Relaxed surfaces of LiAlGeTe4 (I-4)

Miller indices refer to the conventional cell with roughly a = 6.2 Å, c = 11.7 Å. A slab's termination, or an adsorbate's site, needn't be the most stable one. Unless it was free, the lattice is the bulk crystal's, which may come from another functional.

A (100) slab (3 Al, 3 Ge, 3 Li and 12 Te atoms), relaxed in r2SCAN+rVV10 with the first 11 atoms held:
21
Lattice="6.1801 0 0 0 11.3644 0 0 0 23.8339" pbc="T T F"
Te 4.64 1.556 10.22
Te 1.393 4.126 10.367
Te 1.697 9.808 10.377
Te 4.63 7.238 10.524
Li 0 0 11.917
Al 3.09 2.841 11.917
Ge 0 5.682 11.917
Te 1.55 7.238 13.31
Te 4.787 4.126 13.467
Te 4.483 9.808 13.457
Te 1.54 1.556 13.614
Te 2.097 7.716 7.073
Te 4.234 9.551 7.325
Ge 2.739 0.257 8.708
Li 2.957 5.839 8.949
Al 0.108 8.51 8.852
Li 3.223 5.839 14.885
Al 6.072 8.51 14.982
Ge 3.441 0.257 15.126
Te 1.946 9.551 16.508
Te 4.083 7.716 16.761

A (100) slab with H added as an adsorbate (3 Al, 3 Ge, 1 H, 3 Li and 12 Te atoms, net moment 1 μB), relaxed in r2SCAN+rVV10 with the first 12 atoms held:
22
Lattice="6.1801 0 0 0 11.3644 0 0 0 23.8339" pbc="T T F"
Te 2.097 7.716 5.823
Te 4.234 9.551 6.075
Ge 2.739 0.257 7.458
Al 0.108 8.51 7.602
Li 2.957 5.839 7.699
Te 4.64 1.556 8.97
Te 1.393 4.126 9.117
Te 1.697 9.808 9.127
Te 4.63 7.238 9.274
Li 0 0 10.667
Al 3.09 2.841 10.667
Ge 0 5.682 10.667
Te 4.458 9.807 11.979
Te 4.74 4.164 12.216
Te 1.428 7.172 12.214
Te 1.551 1.605 12.432
Ge 3.123 11.28 13.598
Al 5.957 8.586 13.746
Li 3.292 5.925 13.765
H 4.051 0.679 14.553
Te 1.664 9.828 15.18
Te 4.357 7.66 15.547

A (100) slab with H added as an adsorbate (3 Al, 3 Ge, 1 H, 3 Li and 12 Te atoms, net moment 1 μB), relaxed in r2SCAN+rVV10 with the first 12 atoms held:
22
Lattice="6.1801 0 0 0 11.3644 0 0 0 23.8339" pbc="T T F"
Te 2.097 7.716 5.823
Te 4.234 9.551 6.075
Ge 2.739 0.257 7.458
Al 0.108 8.51 7.602
Li 2.957 5.839 7.699
Te 4.64 1.556 8.97
Te 1.393 4.126 9.117
Te 1.697 9.808 9.127
Te 4.63 7.238 9.274
Li 0 0 10.667
Al 3.09 2.841 10.667
Ge 0 5.682 10.667
Te 1.507 7.204 12.124
Te 4.42 9.788 12.082
Te 4.761 4.144 12.209
Te 1.572 1.628 12.428
Li 3.251 5.839 13.693
Al 6.078 8.58 13.717
Ge 3.125 11.341 13.733
Te 1.466 10.007 15.242
Te 4.823 7.123 15.523
H 3.611 8.294 15.628

A (100) slab (3 Al, 3 Ge, 3 Li and 12 Te atoms), relaxed in r2SCAN+rVV10 with the first 12 atoms held:
21
Lattice="6.1801 0 0 0 11.3644 0 0 0 23.8339" pbc="T T F"
Te 2.097 7.716 5.823
Te 4.234 9.551 6.075
Ge 2.739 0.257 7.458
Al 0.108 8.51 7.602
Li 2.957 5.839 7.699
Te 4.64 1.556 8.97
Te 1.393 4.126 9.117
Te 1.697 9.808 9.127
Te 4.63 7.238 9.274
Li 0 0 10.667
Al 3.09 2.841 10.667
Ge 0 5.682 10.667
Te 4.41 9.979 12.027
Te 4.729 4.185 12.221
Te 1.381 7.178 12.252
Te 1.633 1.577 12.432
Al 5.896 8.665 13.645
Li 3.204 5.877 13.715
Ge 3.517 0.305 13.883
Te 1.83 9.717 15.137
Te 3.972 7.918 15.462
